Relaxed structures from a DFT study of Pt(MeCp)Me3 adsorbed on bare Si(100), with buckled dimers (p(2×2))

They can include metastable forms and reference structures, such as a clean host or a free molecule. Learned potentials proposed many of the starting structures, and made any amorphous part.

A slab (C9H32PtSi56), relaxed in r2SCAN+rVV10 with the first 32 atoms held:
98
Lattice="10.8715 0 0 0 10.8715 0 0 0 30" pbc="T T F"
H 0.814 0.797 5.007
H 6.227 0.815 5
H 1.92 1.904 5.007
H 7.338 1.927 5
H 3.515 3.532 5.007
H 8.969 3.509 5
H 4.622 4.638 5.007
H 10.08 4.62 5
H 6.25 6.233 5.007
H 0.791 6.251 5
H 7.356 7.339 5.007
H 1.903 7.362 5
H 3.533 8.945 5
H 8.951 8.968 5.007
H 4.644 10.056 5
H 10.057 10.074 5.007
Si 0 0 5.929
Si 5.436 0 5.929
Si 2.718 2.718 5.929
Si 8.154 2.718 5.929
Si 0 5.436 5.929
Si 5.436 5.436 5.929
Si 2.718 8.154 5.929
Si 8.154 8.154 5.929
Si 4.077 1.359 7.287
Si 9.513 1.359 7.287
Si 1.359 4.077 7.287
Si 6.795 4.077 7.287
Si 4.077 6.795 7.287
Si 9.513 6.795 7.287
Si 1.359 9.513 7.287
Si 6.795 9.513 7.287
Si 8.146 0.007 8.646
Si 5.478 2.678 8.643
Si 10.827 2.766 8.642
Si 2.705 5.445 8.643
Si 8.168 5.423 8.645
Si 0.036 8.112 8.643
Si 5.395 8.197 8.641
Si 2.729 10.863 8.644
Si 1.34 1.387 9.901
Si 4.098 4.062 9.909
Si 6.781 6.817 9.9
Si 9.525 9.485 9.918
Si 6.819 1.342 10.088
Si 9.496 4.095 10.105
Si 1.366 6.768 10.088
Si 4.059 9.533 10.093
Si 0.003 0.006 11.224
Si 2.721 2.717 11.238
Si 5.457 5.425 11.217
Si 8.174 8.12 11.245
Si 5.442 0.006 11.493
Si 8.151 2.712 11.504
Si 0.001 5.438 11.518
Si 2.704 8.152 11.477
Si 6.677 4.116 12.731
Si 4.178 6.762 12.711
Si 6.809 9.38 12.737
Si 1.221 9.516 12.745
Si 9.662 1.355 12.76
Si 4.094 1.506 12.768
Si 1.347 3.917 12.775
Si 9.486 6.908 12.779
Si 2.037 0.693 13.493
Si 3.416 4.703 13.482
Si 8.878 10.154 13.481
Si 7.642 5.933 13.867
Si 5.921 7.619 14.045
Si 0.45 2.252 14.22
Si 5.027 3.173 14.182
Si 10.446 8.588 14.18
H 3.331 8.415 15.633
H 4.948 10.193 15.723
C 7.752 5.591 15.771
H 6.744 5.162 15.92
H 8.848 3.639 16.05
H 7.788 7.892 16.079
H 6.666 10.196 16.225
C 8.79 4.693 16.291
H 3.44 6.82 16.418
C 8.015 6.882 16.48
Pt 5.768 7.82 16.48
C 3.736 7.873 16.488
C 5.66 9.854 16.474
C 9.607 5.366 17.154
C 9.126 6.718 17.262
H 3.362 8.303 17.416
H 5.368 10.187 17.467
H 0.13 3.799 17.571
H 0.828 5.422 17.592
H 9.629 7.506 17.806
C 10.813 4.835 17.85
C 5.786 7.791 18.584
H 10.701 4.888 18.936
H 5.739 6.743 18.9
H 6.715 8.221 18.964
H 4.937 8.331 19.007

A slab (C9H32PtSi56), relaxed in r2SCAN+rVV10 with the first 32 atoms held:
98
Lattice="10.8715 0 0 0 10.8715 0 0 0 30" pbc="T T F"
H 0.814 0.797 5.007
H 6.227 0.815 5
H 1.92 1.904 5.007
H 7.338 1.927 5
H 3.515 3.532 5.007
H 8.969 3.509 5
H 4.622 4.638 5.007
H 10.08 4.62 5
H 6.25 6.233 5.007
H 0.791 6.251 5
H 7.356 7.339 5.007
H 1.903 7.362 5
H 3.533 8.945 5
H 8.951 8.968 5.007
H 4.644 10.056 5
H 10.057 10.074 5.007
Si 0 0 5.929
Si 5.436 0 5.929
Si 2.718 2.718 5.929
Si 8.154 2.718 5.929
Si 0 5.436 5.929
Si 5.436 5.436 5.929
Si 2.718 8.154 5.929
Si 8.154 8.154 5.929
Si 4.077 1.359 7.287
Si 9.513 1.359 7.287
Si 1.359 4.077 7.287
Si 6.795 4.077 7.287
Si 4.077 6.795 7.287
Si 9.513 6.795 7.287
Si 1.359 9.513 7.287
Si 6.795 9.513 7.287
Si 8.142 0.017 8.647
Si 5.473 2.677 8.635
Si 10.839 2.76 8.642
Si 8.186 5.411 8.642
Si 2.691 5.461 8.642
Si 0.022 8.121 8.649
Si 5.409 8.169 8.649
Si 2.731 10.865 8.645
Si 1.343 1.379 9.918
Si 4.077 4.051 9.883
Si 6.798 6.775 9.916
Si 9.499 9.488 9.931
Si 6.821 1.364 10.091
Si 9.526 4.099 10.104
Si 1.348 6.784 10.099
Si 4.068 9.524 10.072
Si 10.858 0.003 11.237
Si 2.673 2.782 11.239
Si 5.439 5.372 11.212
Si 8.148 8.12 11.262
Si 8.174 2.727 11.502
Si 10.859 5.457 11.547
Si 2.721 8.163 11.466
Si 5.458 10.861 11.462
Si 4.152 6.678 12.623
Si 4.061 1.453 12.701
Si 1.24 9.534 12.742
Si 9.669 1.375 12.771
Si 1.424 4.018 12.8
Si 6.883 4.254 12.796
Si 9.4 6.88 12.791
Si 6.803 9.399 12.768
Si 1.983 0.752 13.472
Si 4.819 3.495 13.502
Si 8.871 10.188 13.504
Si 5.956 7.506 13.894
Si 3.142 5.093 14.056
Si 10.42 8.596 14.108
Si 0.449 2.329 14.188
Si 7.761 5.918 14.216
H 2.962 7.926 14.784
C 3.692 8.261 15.521
C 5.104 7.779 15.646
H 0.487 6.48 16.005
H 5.246 6.74 16.016
H 0.733 4.699 16.052
C 3.607 9.475 16.151
H 2.725 10.105 16.175
Pt 2.96 6.063 16.318
C 0.977 5.649 16.522
C 5.74 8.784 16.506
H 2.714 3.44 16.603
C 4.868 9.806 16.76
H 4.997 1.067 16.86
H 6.759 8.706 16.863
H 4.299 4.059 17.154
C 3.218 4.223 17.169
C 5.137 0.196 17.507
H 0.711 5.641 17.578
H 6.156 0.221 17.892
H 2.852 4.24 18.194
C 2.879 6.98 18.204
H 2.1 7.744 18.208
H 4.447 0.312 18.347
H 3.845 7.459 18.393
H 2.672 6.248 18.987

A slab (C9H32PtSi56), relaxed in r2SCAN+rVV10 with the first 32 atoms held:
98
Lattice="10.8715 0 0 0 10.8715 0 0 0 30" pbc="T T F"
H 0.814 0.797 5.007
H 6.227 0.815 5
H 1.92 1.904 5.007
H 7.338 1.927 5
H 3.515 3.532 5.007
H 8.969 3.509 5
H 4.622 4.638 5.007
H 10.08 4.62 5
H 6.25 6.233 5.007
H 0.791 6.251 5
H 7.356 7.339 5.007
H 1.903 7.362 5
H 3.533 8.945 5
H 8.951 8.968 5.007
H 4.644 10.056 5
H 10.057 10.074 5.007
Si 0 0 5.929
Si 5.436 0 5.929
Si 2.718 2.718 5.929
Si 8.154 2.718 5.929
Si 0 5.436 5.929
Si 5.436 5.436 5.929
Si 2.718 8.154 5.929
Si 8.154 8.154 5.929
Si 4.077 1.359 7.287
Si 9.513 1.359 7.287
Si 1.359 4.077 7.287
Si 6.795 4.077 7.287
Si 4.077 6.795 7.287
Si 9.513 6.795 7.287
Si 1.359 9.513 7.287
Si 6.795 9.513 7.287
Si 8.143 0.013 8.641
Si 5.483 2.674 8.639
Si 10.828 2.764 8.643
Si 2.71 5.445 8.647
Si 8.162 5.429 8.646
Si 0.048 8.11 8.644
Si 5.39 8.194 8.645
Si 2.726 10.855 8.644
Si 1.343 1.381 9.901
Si 4.107 4.056 9.903
Si 6.766 6.809 9.913
Si 9.534 9.497 9.898
Si 6.816 1.34 10.093
Si 9.496 4.106 10.095
Si 1.382 6.777 10.102
Si 4.046 9.519 10.098
Si 10.863 0.012 11.227
Si 2.722 2.716 11.216
Si 5.424 5.442 11.247
Si 8.154 8.16 11.218
Si 5.419 0 11.481
Si 8.146 2.738 11.493
Si 0.011 5.436 11.508
Si 2.72 8.138 11.531
Si 4.089 1.508 12.748
Si 1.424 3.946 12.722
Si 9.499 6.94 12.747
Si 6.773 9.371 12.73
Si 9.661 1.402 12.75
Si 6.625 4.055 12.769
Si 4.208 6.739 12.784
Si 1.199 9.521 12.755
Si 2.029 0.71 13.464
Si 7.443 6.112 13.475
Si 8.8 10.236 13.456
Si 3.335 4.8 13.828
Si 0.472 2.304 14.169
Si 5.894 7.702 14.177
Si 10.348 8.663 14.165
Si 5.018 3.104 14.252
H 1.193 6.866 15.017
C 2.039 6.585 15.631
C 2.6 5.223 15.72
H 3.498 9.375 15.671
H 1.929 4.35 15.758
H 1.774 9.302 16.081
C 2.85 7.474 16.344
C 2.767 8.958 16.372
C 3.682 5.345 16.708
C 3.864 6.686 17.019
H 4.284 4.516 17.052
H 10.27 5.153 17.106
H 10.175 6.924 17.32
H 3.009 9.348 17.363
H 4.648 7.095 17.639
Pt 1.705 6.039 17.835
C 10.53 5.991 17.759
H 10.083 5.842 18.74
H 1.535 3.639 18.795
H 1.106 8.323 18.882
C 1.602 4.606 19.3
C 1.455 7.396 19.339
H 2.425 7.539 19.814
H 2.51 4.641 19.904
H 0.733 4.732 19.944
H 0.731 7.046 20.071

A slab (C9H32PtSi56), relaxed in r2SCAN+rVV10 with the first 32 atoms held:
98
Lattice="10.8715 0 0 0 10.8715 0 0 0 30" pbc="T T F"
H 0.814 0.797 5.007
H 6.227 0.815 5
H 1.92 1.904 5.007
H 7.338 1.927 5
H 3.515 3.532 5.007
H 8.969 3.509 5
H 4.622 4.638 5.007
H 10.08 4.62 5
H 6.25 6.233 5.007
H 0.791 6.251 5
H 7.356 7.339 5.007
H 1.903 7.362 5
H 3.533 8.945 5
H 8.951 8.968 5.007
H 4.644 10.056 5
H 10.057 10.074 5.007
Si 0 0 5.929
Si 5.436 0 5.929
Si 2.718 2.718 5.929
Si 8.154 2.718 5.929
Si 0 5.436 5.929
Si 5.436 5.436 5.929
Si 2.718 8.154 5.929
Si 8.154 8.154 5.929
Si 4.077 1.359 7.287
Si 9.513 1.359 7.287
Si 1.359 4.077 7.287
Si 6.795 4.077 7.287
Si 4.077 6.795 7.287
Si 9.513 6.795 7.287
Si 1.359 9.513 7.287
Si 6.795 9.513 7.287
Si 5.474 2.676 8.648
Si 10.834 2.755 8.632
Si 8.164 5.425 8.636
Si 0.043 8.119 8.649
Si 5.38 8.208 8.634
Si 2.732 10.856 8.641
Si 8.145 0.007 8.653
Si 2.712 5.443 8.654
Si 1.341 1.373 9.891
Si 4.086 4.039 9.93
Si 6.766 6.823 9.872
Si 9.55 9.511 9.93
Si 6.797 1.327 10.1
Si 9.5 4.088 10.074
Si 1.394 6.794 10.099
Si 4.053 9.532 10.108
Si 2.733 2.655 11.244
Si 5.437 5.453 11.212
Si 8.141 8.151 11.204
Si 0.049 10.869 11.256
Si 5.413 0.003 11.531
Si 8.163 2.706 11.472
Si 0.014 5.426 11.463
Si 2.71 8.179 11.54
Si 9.636 1.337 12.743
Si 1.4 3.953 12.71
Si 6.675 4.078 12.706
Si 9.513 6.913 12.698
Si 6.784 9.35 12.745
Si 3.982 1.425 12.818
Si 4.246 6.817 12.759
Si 1.27 9.607 12.818
Si 3.454 4.753 13.461
Si 7.482 6.111 13.459
Si 8.846 10.136 13.461
Si 0.548 2.197 14.04
Si 4.999 3.168 14.073
Si 10.411 8.576 14.093
Si 2.249 0.457 14.166
Si 5.928 7.679 14.201
H 2.002 8.497 15.323
H 3.777 8.624 15.491
H 10.226 3.769 15.55
C 10.857 2.891 15.705
H 0.075 10.781 15.922
C 2.816 8.838 15.961
H 5.618 0.947 16.104
H 10.294 2.153 16.277
H 0.857 3.192 16.291
Pt 2.736 10.854 16.412
H 3.771 2.835 16.624
C 0.718 10.528 16.764
C 4.844 0.881 16.854
H 2.75 8.31 16.916
H 5.923 9.184 16.915
H 0.547 9.481 17.014
C 3.861 1.889 17.135
H 0.445 0.286 17.612
C 4.673 10.692 17.786
C 5.512 9.467 17.885
C 3.069 1.431 18.212
H 4.94 8.621 18.268
C 3.561 0.15 18.614
H 2.233 1.955 18.649
H 6.349 9.638 18.568
H 3.171 10.411 19.415

A slab (C9H32PtSi56), relaxed in r2SCAN+rVV10 with the first 32 atoms held:
98
Lattice="10.8715 0 0 0 10.8715 0 0 0 30" pbc="T T F"
H 0.814 0.797 5.007
H 6.227 0.815 5
H 1.92 1.904 5.007
H 7.338 1.927 5
H 3.515 3.532 5.007
H 8.969 3.509 5
H 4.622 4.638 5.007
H 10.08 4.62 5
H 6.25 6.233 5.007
H 0.791 6.251 5
H 7.356 7.339 5.007
H 1.903 7.362 5
H 3.533 8.945 5
H 8.951 8.968 5.007
H 4.644 10.056 5
H 10.057 10.074 5.007
Si 0 0 5.929
Si 5.436 0 5.929
Si 2.718 2.718 5.929
Si 8.154 2.718 5.929
Si 0 5.436 5.929
Si 5.436 5.436 5.929
Si 2.718 8.154 5.929
Si 8.154 8.154 5.929
Si 4.077 1.359 7.287
Si 9.513 1.359 7.287
Si 1.359 4.077 7.287
Si 6.795 4.077 7.287
Si 4.077 6.795 7.287
Si 9.513 6.795 7.287
Si 1.359 9.513 7.287
Si 6.795 9.513 7.287
Si 8.114 0.021 8.635
Si 5.468 2.678 8.649
Si 10.83 2.777 8.642
Si 8.172 5.423 8.643
Si 0.042 8.114 8.636
Si 2.728 10.86 8.643
Si 2.712 5.425 8.651
Si 5.425 8.188 8.653
Si 1.343 1.399 9.893
Si 4.082 4.03 9.947
Si 6.821 6.809 9.938
Si 9.505 9.497 9.865
Si 6.793 1.347 10.108
Si 9.498 4.114 10.108
Si 1.371 6.758 10.076
Si 4.079 9.531 10.077
Si 10.795 0.057 11.136
Si 5.446 5.431 11.23
Si 2.742 2.644 11.293
Si 8.216 8.155 11.266
Si 2.726 8.13 11.434
Si 8.144 2.744 11.495
Si 0.006 5.454 11.534
Si 5.42 10.87 11.523
Si 1.291 9.667 12.496
Si 9.559 1.294 12.721
Si 4.224 6.792 12.739
Si 6.847 9.373 12.694
Si 1.386 3.941 12.762
Si 6.656 4.092 12.771
Si 3.999 1.39 12.858
Si 9.564 6.958 12.887
Si 3.457 4.718 13.485
Si 7.447 6.166 13.51
Si 0.584 2.041 13.936
Si 10.435 8.979 13.92
Si 8.509 10.451 13.941
Si 2.219 0.302 14.031
Si 5.882 7.745 14.149
Si 4.992 3.134 14.176
H 2.484 7.94 14.543
H 8.974 3.14 15.327
H 10.18 4.427 15.316
C 1.982 8.028 15.505
H 6.635 10.72 15.508
C 7.708 0.028 15.606
H 1.35 7.154 15.674
Pt 0.931 9.786 15.686
C 0.124 2.477 15.809
C 9.87 3.513 15.83
H 7.843 1.076 15.872
H 1.954 3.785 16.059
C 1.441 2.878 16.349
H 2.736 8.096 16.295
H 8.068 10.27 16.422
H 9.76 0.717 16.527
C 10.727 1.188 16.503
H 9.88 8.041 16.597
H 9.606 3.773 16.858
C 10.539 8.793 17.038
C 1.924 1.921 17.182
C 0.934 0.882 17.311
H 9.926 9.52 17.577
H 2.894 1.917 17.659
H 0.331 8.287 17.745
H 0.975 0.082 18.039
